Relaxed structures: amorphous Si87Ca13 oxynitride with 74% N

A learned potential made each cell by melting and quenching, and DFT then relaxed it at 0 K.

A cell of the glass, with its volume free (Ca6N42O15Si36), relaxed in r2SCAN+rVV10:
99
Lattice="10.6669 0 0 0 10.6669 0 0 0 10.6669" pbc="T T T"
N 3.561 5.54 0.15
Si 0.254 4.822 0.323
N 3.876 9.85 0.718
Si 6.772 2.662 0.757
N 9.668 5.966 0.819
O 3.91 3.527 1.2
Si 6.397 7.989 1.18
N 5.588 1.525 1.288
O 6.629 9.645 1.396
O 1.343 4.493 1.533
N 7.645 3.784 1.631
Si 2.918 4.832 1.612
N 2.391 7.364 1.581
Si 5.268 10.543 1.555
N 2.597 1.48 1.656
Ca 9.046 9.463 1.767
Si 2.839 10.543 2.039
Si 4.119 2.089 2.115
N 7.693 7.281 2.123
Si 9.291 6.532 2.415
N 5.227 7.591 2.434
N 1.42 9.794 2.665
Si 3.633 7.09 2.754
Si 1.362 8.064 2.831
N 10.41 7.687 2.866
N 3.442 5.39 3.108
N 4.328 10.662 3.056
Si 7.468 4.24 3.216
Si 6.51 6.837 3.34
O 9.577 0.17 3.388
N 6.077 5.226 3.419
N 4.598 2.83 3.553
N 8.837 5.383 3.67
Si 4.619 4.491 3.945
Si 0.391 10.449 3.881
N 2.73 7.82 4.027
Ca 9.496 2.339 4.087
O 0.953 1.293 4.317
N 7.378 2.984 4.326
Si 4.627 0.03 4.8
Si 5.84 2.571 4.791
N 7.17 7.255 4.885
O 0.351 9.373 5.136
Si 8.476 6.148 5.219
N 5.038 9.102 5.256
N 5.781 1.047 5.442
Si 3.626 8.095 5.449
N 4.845 4.071 5.627
N 3.18 0.466 5.712
Si 1.835 1.58 5.667
N 4.706 6.829 6.046
Si 6.043 7.906 5.978
N 2.091 3.16 6.117
N 9.509 7.131 6.123
O 8.282 4.86 6.271
Si 10.385 8.599 6.434
N 9.438 2.156 6.557
Si 4.545 5.302 6.759
N 2.788 8.67 6.8
Si 1.639 4.47 6.943
N 1.137 0.718 6.966
Ca 7.27 0.505 7.063
Si 9.167 3.741 7.131
Si 2.504 10.328 7.176
N -0.001 4.744 7.295
N 2.796 5.677 7.341
Si 10.211 0.889 7.407
Ca 4.076 2.098 7.382
O 6.725 8.208 7.435
N 9.607 9.86 7.351
Si 10.151 6.379 7.538
N 0.653 7.617 7.608
O 6.168 2.206 7.883
Si 2.322 7.413 7.873
O 5.623 4.901 7.985
Si 6.537 3.584 8.564
N 8.294 3.635 8.654
N 2.9 0.072 8.767
O 9.232 6.508 8.91
Si 6.52 8.666 9.025
O 5.202 9.597 9.004
N 9.816 0.951 9.114
Si 9.336 9.883 9.115
O 3.351 3.218 9.241
O 7.684 9.838 9.164
N 2.967 7.958 9.403
Si 3.697 9.557 9.67
Si 9.179 2.475 9.773
Ca 1.722 1.767 10.114
N 0.982 6.195 10.056
N 5.945 3.695 10.188
Si 10.168 7.137 10.187
N 10.496 3.34 10.345
Si 4.256 4.057 10.261
N 6.471 7.539 10.252
N 9.953 8.806 10.27
Ca 7.596 5.494 10.508
O 7.943 1.81 10.636
Si 2.487 6.853 10.593

A cell of the glass, with its volume free (Ca5N44O15Si38), relaxed in r2SCAN+rVV10:
102
Lattice="10.6681 0 0 0 10.6681 0 0 0 10.6681" pbc="T T T"
Si 7.8 4.968 0.09
O 0.401 10.02 0.157
N 3.741 1.055 0.284
O 6.217 5.297 0.25
Si 0.89 8.412 0.282
N 1.756 2.678 0.444
Si 9.196 2.182 0.475
N 4.9 7.576 0.791
O 10.031 7.958 0.812
N 6.216 10.079 0.778
N 3.016 5.517 0.898
Si 6.405 8.411 0.932
N 8.617 0.758 1.134
N 8.798 5.492 1.4
Si 2.238 4.121 1.45
Si 3.441 7.008 1.546
N 2.151 8.308 1.527
Si 2.577 1.598 1.582
Si 9.132 7.127 1.838
O 9.614 2.85 1.964
N 0.772 4.868 2.068
N 7.652 7.984 2.196
Si 9.823 4.402 2.289
N 1.787 0.393 2.401
Ca 10.153 10.303 2.362
N 2.944 3.013 2.57
Si 2.234 9.526 2.823
O 5.504 2.286 3.011
Ca 7.484 1.705 3.054
O 10.249 7.135 3.104
N 3.828 7 3.232
Si 0.554 5.829 3.452
Si 4.217 2.909 3.66
Si 7.508 8.604 3.801
O 0.959 9.117 3.896
N 3.59 9.617 3.945
N 8.052 10.168 3.896
N 9.883 4.851 4.023
O 7.289 4.98 4.295
N 4.467 4.474 4.435
Si 4.366 8.152 4.399
O 1.804 5.65 4.491
Si 3.476 5.892 4.47
N 6.06 8.278 4.653
O 3.621 1.772 4.826
Si 8.643 5.569 4.958
Si 3.385 0.165 5.158
O 8.696 1.733 5.233
N 8.397 7.371 5.19
Si 6.013 4.566 5.292
Si 8.424 0.081 5.44
Si 0.726 9.437 5.482
N 3.786 7.126 5.706
N 1.795 0.036 5.904
N 6.299 3.052 5.899
N 9.712 9.729 5.901
Si 6.759 7.493 6.037
Ca 0.954 4.253 6.306
N 6.094 5.971 6.373
Si 7.582 2.174 6.455
O 9.053 5.194 6.492
N 0.671 7.973 6.503
Si 9.589 8.095 6.452
N 4.446 10.48 6.479
N 7.201 0.458 6.635
Ca 4.283 2.447 6.935
Si 4.474 6.234 7.022
N 3.662 4.752 7.088
N 0.383 2.228 7.153
Si 5.975 10.146 7.297
Si 1.212 0.817 7.389
N 6.783 8.588 7.368
N 8.293 2.705 7.918
O 2.796 8.89 7.941
N 9.077 7.409 7.952
Si 3.592 10.281 8.006
Si 9.24 5.634 8.122
Si 1.198 8.573 8.124
N 0.434 10.163 8.223
Si 10.008 2.826 8.342
N 2.661 1.032 8.368
N 10.491 4.533 8.502
Si 4.47 4.484 8.643
O 5.906 3.657 8.657
N 4.693 6.222 8.814
Si 7.875 8.379 8.804
N 5.057 10.236 8.836
Si 7.144 2.753 9.22
O 8.075 5.488 9.227
N 3.385 3.494 9.282
Ca 1.85 5.416 9.484
N 1.108 7.633 9.496
N 8.539 9.852 9.504
Si 10.153 10.607 9.554
N 10.055 1.695 9.731
Si 2.827 2.086 9.845
N 6.579 1.307 9.885
N 6.974 7.721 10.095
Si 5.599 6.645 10.184
Si 5.196 0.368 10.374
N 8.044 3.323 10.598
Si 7.592 0.121 10.654

A cell of the glass, with its volume free (Ca6N42O15Si36), relaxed in r2SCAN+rVV10:
99
Lattice="10.6607 0 0 0 10.6607 0 0 0 10.6607" pbc="T T T"
Si 5.558 1.324 0.055
Si 4.566 8.794 0.058
N 7.886 9.327 0.081
Ca 5.304 5.192 0.156
Si 0.17 1.64 0.346
N 2.896 8.96 0.257
O 1.354 0.442 0.475
Si 2.046 7.407 0.528
N 5.311 10.301 0.513
Ca 9.266 7.197 0.784
N 5.134 7.463 0.85
N 9.416 0.954 0.919
N 0.623 8.285 0.985
N 5.797 2.675 1.153
Si 1.649 9.624 1.187
Si 7.494 2.085 1.25
N 0.625 2.992 1.255
Si 6.786 9.86 1.341
Si 9.994 4.053 1.356
N 7.192 5.987 1.489
N 8.43 3.398 1.832
N 3.252 2.677 2.05
O 2.576 6.758 1.994
Si 6.196 7.219 2.094
N 7.118 0.627 2.283
N 9.765 5.397 2.42
Si 4.763 2.962 2.539
Si 8.041 4.992 2.52
O 6.906 8.677 2.454
Si 1.724 2.774 2.596
O 4.991 4.545 3.023
N 2.319 9.442 2.959
Ca 9.319 0.834 3.204
N 1.067 1.399 3.349
Si 2.212 7.631 3.344
N 1.167 4.073 3.657
O 5.681 6.905 3.659
O 5.473 2.196 3.811
Si 0.173 5.482 3.75
O 10.56 9.743 3.835
Si 6.225 0.757 3.872
Si 1.327 10.577 3.898
N 0.738 7.083 3.98
N 7.444 5.072 4.103
Si 5.746 5.346 4.22
O 8.788 7.772 4.242
N 5.128 10.162 4.206
Si 3.63 9.58 4.408
Si 10.234 8.283 4.593
N 3.338 7.843 4.654
N 7.556 0.684 4.925
O 9.767 2.229 4.957
Si 0.337 3.341 4.976
Ca 6.948 8.734 4.985
N 10.104 4.864 5.243
N 2.256 10.447 5.409
Si 8.393 4.893 5.495
Si 8.322 1.909 5.738
N 4.952 5.396 5.79
O 1.495 2.775 5.941
Si 3.986 6.884 5.953
N 7.693 3.482 6.061
N 10.565 8.63 6.189
Si 2.078 1.359 6.466
O 5.189 7.934 6.49
O 8.22 6.116 6.615
Si 1.077 9.593 6.817
N 0.708 0.584 7.245
Ca 10.638 6.598 7.173
N 2.951 6.569 7.296
N 3.44 1.565 7.356
N 8.622 1.703 7.43
Si 5.253 4.846 7.492
Si 7.668 3.117 7.743
N 5.949 3.286 7.956
Si 5.752 7.843 8.041
O 7.044 8.84 8.038
N 1.907 9.003 8.109
Si 9.987 1.013 8.172
Si 4.343 2.625 8.248
N 0.852 4.703 8.279
Si 7.978 5.967 8.282
N 6.194 6.128 8.346
N 3.821 4.312 8.416
Si 2.393 5.295 8.472
N 8.575 4.336 8.574
Si 2.915 7.796 8.563
N 8.879 7.204 9.015
N 4.5 8.429 8.995
N 9.344 10.266 8.961
Si 10.261 3.989 9.125
Si 8.353 8.82 9.079
Ca 2.691 0.195 9.192
N 10.502 2.215 9.375
O 4.405 1.735 9.657
N 2.437 6.553 9.753
N 7.252 1.412 10.274
Si 8.535 0.235 10.354
O 10.044 4.8 10.568

A cell of the glass, with its volume free (Ca5N44O15Si38), relaxed in r2SCAN+rVV10:
102
Lattice="10.603 0 0 0 10.603 0 0 0 10.603" pbc="T T T"
Si 8.33 9.349 0.194
N 5.123 4.411 0.308
N 5.337 7.709 0.332
Si 1.356 8.436 0.256
Si 6.563 0.378 0.458
Si 8.51 5.225 0.52
N 9.93 8.85 0.511
N 2.995 9.207 0.519
N 0.127 1.163 0.654
O 0.622 4.346 0.725
O 7.45 6.402 0.714
Si 1.853 1.574 0.853
O 6.034 1.828 0.925
Si 6.275 3.447 1.044
N 2.658 2.955 1.426
N 7.172 9.838 1.604
N 1.172 7.866 1.879
N 8.977 4.565 2.012
Si 10.497 3.83 2.136
Ca 5.359 6.188 2.052
Si 10.237 8.447 2.131
Si 3.136 9.852 2.068
N 1.917 0.439 2.19
Si 0.151 0.668 2.301
O 4.695 10.559 2.342
N 3.143 5.803 2.43
Si 2.512 4.254 2.587
N 6.44 3.788 2.671
N 10.209 2.224 2.845
O 9.347 7.277 2.783
Si 2.332 7.189 2.946
Si 6.186 10.041 2.995
N 10.049 9.887 3.06
N 3.252 8.635 3.234
Ca 4.668 2.071 3.286
Si 7.865 4.351 3.342
N 0.889 4.53 3.299
O 6.657 0.809 3.882
O 7.535 5.9 3.934
O 3.142 3.488 3.978
Si 8.81 6.882 4.246
N 5.733 9.011 4.296
Si 9.943 2.242 4.54
N 1.529 6.978 4.463
Si 3.985 9.284 4.609
N 8.648 3.524 4.713
Si 0.772 5.48 4.707
Si 9.701 9.728 4.764
N 3.27 0.302 4.962
N 9.189 0.782 5.049
N 8.498 8.376 5.024
O 9.849 5.964 5.112
N 0.986 1.969 5.201
Si 7.51 0.823 5.355
Si 2.3 3.141 5.369
Si 1.568 0.359 5.641
N 0.662 9.462 5.558
Si 6.873 8.776 5.672
Si 1.748 8.005 5.79
N 1.588 4.59 5.931
N 3.398 8.429 5.951
Si 7.62 3.723 6.14
O 7.034 2.17 6.204
N 6.192 4.684 6.218
N 3.709 2.613 6.355
N 7.281 10.195 6.407
Si 3.694 0.853 6.617
N 5.903 7.768 6.719
Si 4.813 3.8 6.985
N 3.998 5.354 7.203
Si 5.632 6.124 7.172
N 1.554 7.045 7.248
Si 4.505 8.788 7.232
N 2.109 0.552 7.259
Si 2.225 5.363 7.342
N 4.79 10.448 7.298
O 8.517 4.041 7.475
Ca 6.57 0.83 8.179
N 5.451 3.194 8.444
O 10.4 0.472 8.69
N 1.68 4.583 8.741
Si 2.177 7.784 8.676
Ca 9.81 7.822 8.707
N 3.837 8.235 8.693
Si 1.424 0.21 8.751
N 6.329 5.992 8.776
Si 8.856 3.994 9.044
N 1.302 9.166 9.177
O 9.674 2.686 9.352
Si 5.995 4.449 9.459
N 7.737 8.399 9.547
N 9.593 5.417 9.733
Ca 3.369 3.338 9.76
O 2.281 1.204 9.862
Si 9.659 1.19 9.954
Si 0.795 5.29 9.965
N 1.426 6.907 10
Si 6.645 7.222 10.029
O 5.371 10.336 10.117
N 8.107 0.468 10.21
Si 4.414 8.872 10.237
N 7.554 3.942 10.274

A cell of the glass, with its volume free (Ca5N44O15Si38), relaxed in r2SCAN+rVV10:
102
Lattice="10.6131 0 0 0 10.6131 0 0 0 10.6131" pbc="T T T"
N 9.661 6.992 0.011
O 5.431 8.482 0.03
Si 6.522 9.724 0.052
N 1.674 3.505 0.345
N 6.588 2.49 0.647
Si 2.624 0.428 0.767
Ca 7.912 4.836 0.931
N 3.921 1.382 1.222
Si 0.218 7.74 1.218
N 3.011 9.35 1.175
O 4.36 3.777 1.384
N 1.056 0.983 1.468
N 5.869 6.282 1.473
Si 5.703 1.374 1.589
Si 1.072 2.756 1.691
N 6.395 10.333 1.737
O 0.973 6.481 1.947
Si 4.877 5.142 2.104
O 10.249 3.39 2.153
N 9.104 0.29 2.263
Si 3.741 2.626 2.407
O 3.389 5.624 2.392
N 0.51 8.964 2.421
Si 7.84 9.825 2.643
Si 0.164 0.018 2.718
Ca 5.336 8.246 2.665
Si 2.253 9.104 2.715
O 7.83 8.205 2.913
N 2.177 2.949 3.108
N 8.738 5.527 3.077
Si 2.131 6.3 3.086
N 5.221 1.994 3.249
O 5.805 4.526 3.285
N 8.021 2.752 3.367
Si 9.283 3.99 3.388
N 2.913 7.774 3.498
O 2.431 10.433 3.574
Si 8.827 1.222 3.908
Si 6.41 3.123 3.886
Si 8.263 6.838 4.044
O 7.671 10.439 4.243
N 10.495 0.55 4.315
Si 1.373 3.779 4.489
N 1.714 5.473 4.49
O 6.71 6.568 4.632
N 10.275 3.559 4.74
Si 3.679 7.682 5.035
Ca 3.76 0.654 5.052
N 4.744 8.97 5.144
N 4.265 6.02 5.254
N 9.171 7.346 5.317
N 6.229 3.673 5.491
Si 5.883 5.439 5.49
N 8.425 1.588 5.623
N 2.267 3.597 5.948
Si 2.826 5.246 5.882
Si 8.05 10.6 5.988
Si 0.242 0.227 6.062
Si 9.571 2.75 6.111
O 2.389 7.716 6.053
N 9.481 9.829 6.54
N 0.275 1.802 6.696
Si 9.451 8.077 6.726
Si 5.282 9.2 6.735
N 1.668 10.176 6.922
N 6.673 10.258 6.865
Si 6.943 3.635 7.076
N 6.473 5.336 7.167
Si 1.57 2.769 7.33
N 8.676 3.664 7.278
Si 1.741 8.485 7.319
O 3.049 5.651 7.472
N 4.358 10.54 7.477
N 5.349 7.71 7.641
N 0.223 7.757 7.766
Si 5.824 0.715 7.985
N 2.893 2.085 8.046
Si 6.747 6.751 8.001
O 8.257 7.657 7.972
Si 2.807 0.442 8.088
N 6.267 2.419 8.167
Si 3.892 6.809 8.341
N 0.535 3.574 8.406
N 2.839 8.157 8.63
Si 9.472 3.249 8.759
N 8.759 1.891 9.448
Si 0.361 7.172 9.391
N 6.184 0.385 9.616
O 1.245 5.849 9.598
N 4.36 6.01 9.715
N 7.049 6.548 9.692
N 2.436 10.606 9.709
Si 7.099 1.901 9.771
Ca 3.871 3.553 9.754
Si 0.718 4.343 9.907
Si 8.311 7.689 9.888
O 9.625 4.352 10.047
Si 2.508 8.949 10.145
Ca 9.924 0.184 10.386
N 0.946 8.399 10.421
Si 5.562 6.799 10.54
N 8.102 9.209 10.471
